Relaxed point defects in TiSi3O8 (P2)

Each is one defect in a periodic cell, named by the atoms that it adds and removes. Nearby atoms may have rearranged, and its site needn't be the most stable one. Unless it was free, the lattice is the bulk crystal's, which may come from another functional.

Ti in place of one O atom (O47Si18Ti7, charge -1, atomic moments summing to 0.6 μB), loosely relaxed in r2SCAN:
72
Lattice="0 -9.6776 0 9.1296 -4.8388 0.0502 0.0024 0 11.0493" pbc="T T T"
Ti 4.595 -4.359 0.038
Ti 0.016 -0.278 0.01
Ti 4.667 -9.227 0.12
Ti 5.558 -6.719 0.575
O 1.408 -5.988 0.678
O 1.345 -1.23 0.76
O 5.919 -3.433 0.934
O 8.345 -8.896 1.333
O 8.471 -13.734 1.358
O 3.928 -5.787 1.352
O 3.85 -10.285 1.489
Si 2.469 -10.918 1.945
Si 6.79 -8.638 1.85
Si 2.449 -6.177 1.889
Si 7.099 -13.175 2.013
O 6.84 -6.926 2.267
O 2.366 -7.694 2.426
O 2.619 -2.796 2.411
O 7.365 -11.695 2.596
O 2.006 -5.239 3.138
O 1.842 -10.116 3.237
O 6.699 -4.488 3.254
O 6.787 -9.256 3.397
Si 2.006 -8.587 3.726
Si 6.769 -6.048 3.665
Si 2.205 -3.734 3.664
Si 6.909 -10.793 3.859
O 5.474 -11.3 4.416
O 0.636 -8.086 4.434
O 5.412 -6.456 4.439
O 0.849 -3.234 4.371
O 8.052 -6.306 4.602
O 3.418 -3.727 4.739
O 3.237 -8.473 4.78
O 8.043 -10.954 4.996
Si 0.02 -2.306 5.393
Ti 4.542 -7.536 5.603
Si 0.02 -7.109 5.573
Ti 4.587 -2.657 5.591
O 1.203 -6.209 6.183
O 1.015 -1.279 6.155
O 5.806 -8.621 6.326
O 5.857 -3.664 6.405
O 8.408 -8.094 6.521
O 3.614 -11.239 6.656
O 8.446 -12.838 6.777
O 3.752 -6.447 6.821
Si 2.188 -10.754 7.263
Si 7.098 -8.614 7.31
Si 2.29 -5.966 7.352
Si 7.078 -13.345 7.468
O 2.295 -9.209 7.724
O 2.302 -4.393 7.719
O 7.359 -10.085 7.913
O 7.331 -5.169 8.003
O 6.747 -7.623 8.532
O 1.836 -1.954 8.572
O 6.616 -12.443 8.724
O 1.875 -6.817 8.663
Si 2.051 -8.37 9.118
Si 1.993 -3.495 9.054
Si 6.838 -10.914 9.233
Si 6.779 -6.152 9.159
O 0.635 -8.893 9.742
O 0.568 -3.916 9.697
O 5.529 -10.271 9.849
O 5.362 -5.708 9.794
O 3.157 -3.669 10.119
O 3.221 -8.526 10.18
O 8.012 -10.989 10.347
O 7.752 -6.171 10.48
Ti 0.05 -5.012 11.046

Si in place of one O atom (O47Si19Ti6, charge +2), loosely relaxed in r2SCAN:
72
Lattice="0 -9.6776 0 9.1296 -4.8388 0.0502 0.0024 0 11.0493" pbc="T T T"
Ti 4.662 -4.809 0.082
O 1.763 -10.506 0.62
Si 5.106 -7.592 0.609
O 1.385 -5.875 0.677
O 8.174 -8.74 1.105
O 5.795 -3.911 1.086
O 3.952 -6.29 1.174
O 8.427 -13.648 1.278
O 4.021 -10.404 1.6
Si 2.354 -6.291 1.873
Si 2.528 -10.898 2.036
Si 7.021 -8.113 2.047
Si 7.095 -13.191 2.064
O 7.113 -11.605 2.321
O 2.439 -2.81 2.311
O 2.135 -7.79 2.363
O 7.509 -6.676 2.6
O 2.255 -5.255 3.093
O 1.894 -10.148 3.323
O 6.724 -9.17 3.253
O 6.964 -4.292 3.479
Si 2.155 -3.721 3.643
Si 6.807 -10.743 3.679
Si 1.973 -8.591 3.789
Si 7.041 -5.854 3.929
O 5.39 -11.21 4.294
O 0.734 -3.315 4.308
O 5.553 -6.326 4.36
O 3.318 -8.327 4.632
O 0.638 -8.151 4.565
O 3.329 -3.551 4.727
O 7.951 -11.066 4.78
O 8.144 -6.166 5.06
Ti 4.541 -7.319 5.505
Ti 4.597 -2.561 5.543
Si 0.04 -2.48 5.529
Si 8.99 -11.976 5.628
O 0.949 -6.1 6.193
O 1.147 -1.731 6.423
O 8.347 -8.358 6.508
O 5.69 -8.313 6.465
O 5.733 -3.661 6.452
O 3.767 -11.06 6.633
O 3.586 -6.257 6.602
O 8.279 -12.873 6.806
Si 2.155 -5.845 7.229
Si 2.332 -10.804 7.315
Si 7 -8.684 7.32
Si 6.928 -3.751 7.533
O 2.073 -9.222 7.562
O 2.291 -4.303 7.728
O 6.931 -10.236 7.764
O 6.975 -5.271 8.168
O 1.838 -6.736 8.552
O 6.982 -7.854 8.736
O 2.384 -1.881 8.787
O 6.542 -12.562 8.862
Si 1.838 -8.307 8.88
Si 2.261 -3.468 9.109
Si 6.704 -10.987 9.183
Si 6.987 -6.379 9.331
O 0.457 -8.733 9.627
O 3.029 -8.607 9.927
O 0.892 -3.746 9.903
O 5.376 -10.455 9.971
O 7.999 -10.771 10.124
O 3.529 -3.921 10.099
O 5.587 -6.348 10.376
O 8.139 -6.173 10.427
Ti 3.981 -9.802 10.888
Ti 0.022 -4.905 10.973
Ti 0.162 -0.109 11.041

Si in place of one O atom (O47Si19Ti6, charge +4), loosely relaxed in r2SCAN:
72
Lattice="0 -9.6776 0 9.1296 -4.8388 0.0502 0.0024 0 11.0493" pbc="T T T"
Ti 4.622 -4.872 0.169
O 1.168 -6.007 0.692
O 1.435 -1.146 0.664
O 5.846 -8.412 0.772
O 3.989 -10.598 1.215
O 8.488 -13.661 1.3
O 3.695 -5.913 1.33
O 5.812 -3.956 1.294
O 8.402 -8.727 1.362
Si 2.549 -1.401 1.796
Si 6.975 -8.265 1.923
Si 2.201 -6.211 1.904
Si 7.157 -13.124 1.974
O 2.519 -2.951 2.25
O 7.253 -11.585 2.427
O 2.011 -7.745 2.417
O 7.15 -6.717 2.5
O 2.107 -10.262 3.168
O 6.565 -9.147 3.243
O 1.828 -5.28 3.188
Si 1.979 -8.744 3.65
O 7.283 -4.246 3.611
Si 2.068 -3.74 3.589
Si 6.759 -10.678 3.686
Si 6.888 -5.917 3.84
O 5.448 -11.347 4.325
O 0.747 -3.074 4.308
O 5.551 -6.268 4.589
Si 8.699 -13.83 4.72
O 3.238 -3.648 4.702
O 7.956 -10.75 4.837
O 3.054 -8.35 4.77
O 8.271 -5.854 4.944
Ti 4.474 -2.647 5.498
Ti 4.402 -7.399 5.55
Si 0.164 -2.283 5.561
O 8.164 -12.962 6.213
Si 8.425 -11.151 6.292
O 5.616 -8.492 6.392
O 8.271 -8.071 6.403
O 5.62 -3.792 6.388
O 1.127 -1.362 6.439
O 3.753 -11.123 6.607
O 3.484 -6.303 6.592
O 0.795 -6.073 6.644
Si 6.979 -8.573 7.22
Si 2.423 -10.703 7.419
O 7.363 -10.304 7.438
Si 6.858 -3.95 7.354
Si 2.213 -5.829 7.485
O 2.434 -9.12 7.748
O 2.398 -4.274 7.848
O 7.177 -5.425 7.856
O 6.949 -12.556 8.534
O 6.847 -7.884 8.662
O 2.135 -6.721 8.815
O 2.342 -1.847 8.804
Si 6.88 -11.024 9.039
Si 2.177 -8.304 9.145
Si 6.868 -6.335 9.225
Si 2.334 -3.406 9.244
O 5.473 -10.472 9.528
O 0.735 -8.763 9.714
O 5.497 -5.843 9.928
O 0.916 -3.723 9.938
O 8.048 -10.698 10.042
O 3.356 -8.59 10.223
O 8.061 -6.171 10.28
O 3.558 -3.767 10.257
Ti 4.683 -9.529 10.959
Ti 0.039 -4.84 11.019
Ti 0.116 -0.194 10.987

Si in place of one O atom (O47Si19Ti6, charge -2), loosely relaxed in r2SCAN:
72
Lattice="0 -9.6776 0 9.1296 -4.8388 0.0502 0.0024 0 11.0493" pbc="T T T"
Ti 0.281 -9.706 0.193
Ti 4.316 -9.484 0.205
O 1.337 -5.416 0.675
O 5.751 -3.547 0.917
O 5.682 -8.62 1.041
O 1.156 -1.426 1.002
O 8.303 -13.627 1.339
O 3.789 -10.892 1.303
O 8.297 -8.594 1.332
O 3.854 -5.508 1.308
Si 2.297 -8.299 1.452
Si 2.375 -6.1 1.74
Si 6.952 -13.118 1.984
Si 6.892 -8.296 2.039
Si 2.389 -1.56 2.045
O 7.106 -11.557 2.381
O 6.88 -6.728 2.419
O 2.449 -3.129 2.435
O 1.999 -5.498 3.255
O 6.81 -9.175 3.426
O 6.713 -4.305 3.369
O 2.125 -10.491 3.501
Si 2.115 -8.822 3.646
Si 6.894 -10.76 3.766
Si 6.819 -5.874 3.783
Si 2.112 -3.961 3.766
O 5.494 -11.245 4.412
O 0.793 -8.279 4.51
O 0.756 -3.414 4.481
O 3.379 -8.424 4.645
O 5.485 -6.288 4.578
O 8.12 -6.231 4.687
O 8.123 -11.107 4.751
O 3.362 -3.784 4.79
Si 0.05 -7.223 5.481
Si 9.109 -7.218 5.514
Ti 4.568 -2.645 5.526
Ti 4.519 -7.425 5.599
O 1.081 -6.197 6.198
O 1.019 -1.434 6.257
O 3.651 -11.157 6.538
O 5.684 -8.43 6.547
O 5.779 -3.567 6.492
O 8.279 -8.106 6.583
O 8.382 -12.885 6.678
O 3.657 -6.302 6.712
Si 2.252 -10.714 7.217
Si 2.217 -5.887 7.303
Si 7.064 -13.361 7.48
O 2.266 -9.129 7.529
Si 7 -8.541 7.479
O 2.241 -4.313 7.684
O 7.244 -5.218 7.94
O 7.124 -10.072 7.976
O 1.947 -6.754 8.639
O 2.132 -1.839 8.616
O 6.765 -12.489 8.806
O 6.865 -7.624 8.803
Si 2.171 -8.337 8.977
Si 2.084 -3.399 9.034
Si 6.719 -10.942 9.314
Si 6.941 -6.079 9.303
O 0.614 -3.678 9.626
O 0.841 -8.862 9.705
O 3.521 -8.563 9.8
O 5.491 -5.637 9.896
O 5.32 -10.552 9.965
O 3.28 -3.704 10.069
O 7.923 -10.754 10.386
O 8.074 -5.89 10.405
Ti 9.062 -9.511 11.033
Ti 4.582 -4.554 11.035

Si in place of one O atom (O47Si19Ti6, charge +3, atomic moments summing to 0.9 μB), loosely relaxed in r2SCAN:
72
Lattice="0 -9.6776 0 9.1296 -4.8388 0.0502 0.0024 0 11.0493" pbc="T T T"
Ti 4.662 -4.561 0.06
Si 4.677 -7.498 0.227
O 1.65 -1.091 0.549
O 7.771 -8.656 0.827
O 3.711 -6.232 0.904
O 1.109 -5.763 0.857
O 5.908 -3.861 1.105
O 3.951 -10.815 1.248
O 8.533 -13.706 1.36
Si 6.628 -8.201 1.86
Si 2.267 -6.24 1.852
Si 2.452 -1.356 1.974
Si 7.175 -13.214 2.106
O 2.196 -7.778 2.286
O 7.26 -11.632 2.383
O 6.98 -6.718 2.395
O 2.324 -2.9 2.368
O 6.62 -9.218 3.126
O 2 -10.115 3.208
O 2.268 -5.322 3.173
O 7.014 -4.347 3.491
Si 6.891 -10.74 3.697
Si 2.06 -8.557 3.723
Si 2.188 -3.793 3.73
Si 6.942 -5.929 3.841
O 5.487 -11.218 4.327
O 5.505 -6.268 4.481
O 3.396 -8.368 4.6
O 0.775 -8.046 4.552
O 0.868 -3.365 4.553
O 3.452 -3.583 4.688
O 8.069 -10.965 4.812
O 8.164 -6.327 4.812
Ti 4.614 -2.533 5.544
Ti 4.543 -7.332 5.554
Si 0.073 -2.404 5.597
Si 9.061 -11.963 5.658
O 5.699 -3.652 6.433
O 5.741 -8.328 6.47
O 0.932 -6.197 6.523
O 1.066 -1.408 6.467
O 3.59 -6.212 6.607
O 8.283 -12.997 6.67
O 3.718 -11.076 6.667
O 8.407 -8.2 6.687
Si 2.344 -10.624 7.337
Si 7.025 -8.666 7.376
Si 2.247 -5.812 7.382
Si 6.946 -3.855 7.421
O 6.974 -10.249 7.754
O 2.359 -4.232 7.849
O 2.491 -9.079 7.861
O 6.892 -5.401 7.972
O 6.681 -12.685 8.793
O 6.893 -7.906 8.828
O 2.301 -6.604 8.832
O 2.267 -1.71 8.851
Si 6.748 -11.107 9.102
Si 2.333 -8.163 9.199
Si 2.153 -3.341 9.171
Si 6.854 -6.366 9.267
O 5.282 -10.758 9.82
O 0.982 -8.6 9.949
O 0.793 -3.72 9.904
O 7.957 -10.855 10.131
O 5.423 -6.32 10.231
O 3.621 -8.465 10.316
O 8.046 -5.937 10.26
O 3.437 -3.266 10.265
Ti 3.674 -10.878 10.524
Ti 8.977 -9.691 11.028
Ti 0.161 -0.095 11.035

Si in place of one O atom (O47Si19Ti6, charge +1, atomic moments summing to 0.9 μB), loosely relaxed in r2SCAN:
72
Lattice="0 -9.6776 0 9.1296 -4.8388 0.0502 0.0024 0 11.0493" pbc="T T T"
Ti 4.647 -4.702 0.08
O 1.737 -10.506 0.63
Si 5.094 -7.591 0.595
O 1.42 -5.863 0.679
O 8.185 -8.751 1.12
O 3.978 -6.367 1.201
O 5.832 -3.858 1.161
O 8.47 -13.64 1.313
O 4.007 -10.438 1.614
Si 2.413 -6.305 1.855
Si 2.508 -10.909 2.033
Si 6.998 -8.126 2.027
Si 7.118 -13.182 2.084
O 2.395 -2.818 2.306
O 7.189 -11.593 2.364
O 2.105 -7.791 2.367
O 7.485 -6.683 2.585
O 2.286 -5.275 3.092
O 1.894 -10.153 3.33
O 6.737 -9.165 3.271
O 7.018 -4.284 3.513
Si 2.158 -3.743 3.628
Si 6.832 -10.735 3.698
Si 1.967 -8.592 3.782
Si 7.038 -5.855 3.913
O 5.41 -11.209 4.307
O 0.735 -3.36 4.308
O 5.548 -6.311 4.365
O 3.319 -8.322 4.625
O 0.638 -8.169 4.581
O 3.333 -3.534 4.708
O 7.952 -11.065 4.823
O 8.132 -6.201 5.042
Ti 4.542 -7.314 5.503
Ti 4.591 -2.553 5.546
Si 0.039 -2.499 5.507
Si 8.98 -12.007 5.645
O 0.937 -6.139 6.218
O 1.145 -1.701 6.354
O 8.358 -8.365 6.508
O 5.702 -8.301 6.465
O 5.707 -3.653 6.474
O 3.751 -11.047 6.625
O 3.577 -6.241 6.581
O 8.259 -12.919 6.803
Si 2.151 -5.839 7.23
Si 2.302 -10.783 7.286
Si 7.012 -8.674 7.33
O 2.057 -9.198 7.534
Si 6.906 -3.771 7.553
O 2.225 -4.284 7.675
O 6.947 -10.228 7.77
O 6.925 -5.285 8.19
O 1.881 -6.731 8.562
O 7.003 -7.85 8.735
O 2.284 -1.859 8.74
O 6.565 -12.552 8.864
Si 1.859 -8.307 8.88
Si 2.219 -3.453 9.073
Si 6.735 -10.983 9.194
Si 6.937 -6.387 9.374
O 0.475 -8.707 9.629
O 3.057 -8.651 9.897
O 0.834 -3.747 9.852
O 5.418 -10.449 9.983
O 3.478 -3.859 10.005
O 8.034 -10.783 10.13
O 5.583 -6.418 10.401
O 8.137 -6.148 10.418
Ti 4.019 -9.808 10.907
Ti 0.049 -4.901 10.981
Ti 0.153 -0.091 11.043

Si in place of one O atom (O47Si19Ti6, charge -1, atomic moments summing to 0.4 μB), loosely relaxed in r2SCAN:
72
Lattice="0 -9.6776 0 9.1296 -4.8388 0.0502 0.0024 0 11.0493" pbc="T T T"
Ti 4.339 -9.559 0.122
Ti 0.185 -0.144 0.106
O 1.341 -5.382 0.748
O 5.898 -3.567 0.857
O 1.125 -1.419 1.001
O 5.559 -8.593 1.059
O 8.184 -8.595 1.22
O 8.457 -13.597 1.341
O 3.737 -10.871 1.282
O 3.9 -5.432 1.342
Si 2.347 -8.214 1.51
Si 2.427 -5.998 1.79
Si 7.06 -13.119 1.969
Si 6.824 -8.298 2.011
Si 2.353 -1.552 2.053
O 7.192 -11.561 2.378
O 6.848 -6.735 2.407
O 2.431 -3.107 2.466
O 2.041 -5.471 3.31
O 6.789 -4.314 3.331
O 6.792 -9.186 3.388
O 2.074 -10.457 3.488
Si 2.072 -8.804 3.701
Si 6.901 -10.764 3.755
Si 6.821 -5.878 3.774
Si 2.109 -3.93 3.814
O 5.484 -11.269 4.347
O 0.754 -8.248 4.522
O 0.731 -3.426 4.495
O 3.372 -8.406 4.627
O 5.472 -6.243 4.575
O 8.108 -6.256 4.684
O 8.097 -11.078 4.794
O 3.349 -3.748 4.835
Si 0.03 -7.192 5.516
Si 9.093 -7.227 5.529
Ti 4.576 -2.616 5.527
Ti 4.523 -7.407 5.584
O 1.082 -6.187 6.229
O 1.018 -1.446 6.254
O 3.666 -11.114 6.535
O 5.687 -8.445 6.493
O 5.783 -3.555 6.479
O 8.278 -8.11 6.613
O 8.388 -12.885 6.708
O 3.66 -6.334 6.74
Si 2.251 -10.717 7.205
Si 2.226 -5.897 7.333
Si 7.056 -13.378 7.468
O 2.225 -9.129 7.517
Si 6.977 -8.564 7.458
O 2.28 -4.328 7.729
O 7.213 -5.245 7.919
O 7.094 -10.095 7.962
O 2.149 -1.83 8.616
O 1.95 -6.773 8.67
O 6.756 -12.529 8.813
O 6.8 -7.657 8.79
Si 2.165 -8.359 8.966
Si 2.115 -3.387 9.053
Si 6.78 -10.983 9.301
Si 6.853 -6.109 9.256
O 0.862 -8.898 9.744
O 0.649 -3.661 9.662
O 3.526 -8.637 9.77
O 5.422 -5.65 9.864
O 5.408 -10.586 10.032
O 3.311 -3.65 10.106
O 8.017 -10.814 10.327
O 7.977 -5.919 10.393
Ti 9.076 -9.528 11.026
Ti 4.627 -4.511 11.035
